Orthorhombic Ca2PdPt5Al4 from first principles

This crystal was derived from CaPt3Al2 (P6/mmm; itself a constructed crystal) by replacing 16.7% of the Pt by Pd in an ordered pattern.

Method
We optimised the atoms and lattice with plane-wave r2SCAN in our DFT code, keeping the symmetry. For comparison we relaxed it with the hybrid HSEsol (our DFT code) and the machine-learned potential SevenNet-0.

Computing times, on virtual CPUs of a shared Intel Xeon server
Method | k-points | One run
r2SCAN (our DFT code) | 6×6×4 | 2.4 min on 1 CPU
TPSS (VASP) | 6×6×4 | not given
HSEsol (our DFT code) | 6×6×4 | 2.7 min on 6 CPUs
SevenNet-0 | n/a | under 1 s on 1 CPU
PBEsol+DMFT (w2dynamics) | 8×8×4 | not given
One run is the wall time to compute the 12-atom cell from scratch, at fixed geometry with those k-points, plus any analysis of its bands, orbitals and charges, which differs between methods. DMFT's k-points and times are for primitive cells, which can have fewer atoms, and one run covers its bands and all the iterations of its loop.

HSEsol tends to make a metal's bands too wide and its moments too large, so a GGA is often nearer to measurement. HSEsol is HSE06's screened hybrid on PBEsol in place of PBE. The density of states is a broadened average over interpolated bands, and can be 20% or more from the value at the Fermi level itself.

Structure
{"space_group": "Cmmm (No. 65)", "abc_angstrom": [5.6, 9.701, 7.792], "angles": [90, 90, 90], "sites": [["Al", "8n", 0, 0.3325, 0.2499], ["Ca", "4k", 0, 0, 0.2537], ["Pd", "2b", 0, 0.5, 0], ["Pt", "2c", 0, 0.5, 0.5], ["Pt", "4e", 0.25, 0.25, 0], ["Pt", "4f", 0.25, 0.25, 0.5]]}

Properties
Property | r2SCAN | HSEsol | SevenNet-0
Formation energy (eV/atom) | −1.088 | n/a | −1.017
Volume per atom (Å³) | 17.64 | 17.27 | 18.05
Bulk modulus (GPa) | 141 | n/a | 132
Density of states within 0.4 eV of E_F (states/eV per atom) | 0.25 | 0.21 | n/a
Shear modulus (GPa) | 74 | n/a | 40
Debye temperature from elasticity (K) | 347 | n/a | 260

It has no band gap in r2SCAN, and the states at the Fermi level are mainly Al p and Pt d. It has none in HSEsol either. With 8×8×5 k-points in place of 6×6×4, r2SCAN gives a density of states within 0.4 eV of E_F of 0.29 states/eV per atom. Dynamical mean-field theory (PBEsol+DMFT in w2dynamics; U = 5.1 eV and J = 0.7 eV on Pd d) describes the paramagnet at 600 K. Such results depend on U and J. The paramagnet is a Fermi liquid. It has a mass enhancement of 1.0 and no large unscreened d moment.

Stability
At 0 K, SevenNet-0 finds it unstable, with imaginary vibration at the zone centre (down to 41i cm⁻¹). Its r2SCAN energy of mixing from CaPt3Al2 and CaPd3Al2 in the P6/mmm structure is −5 meV/atom.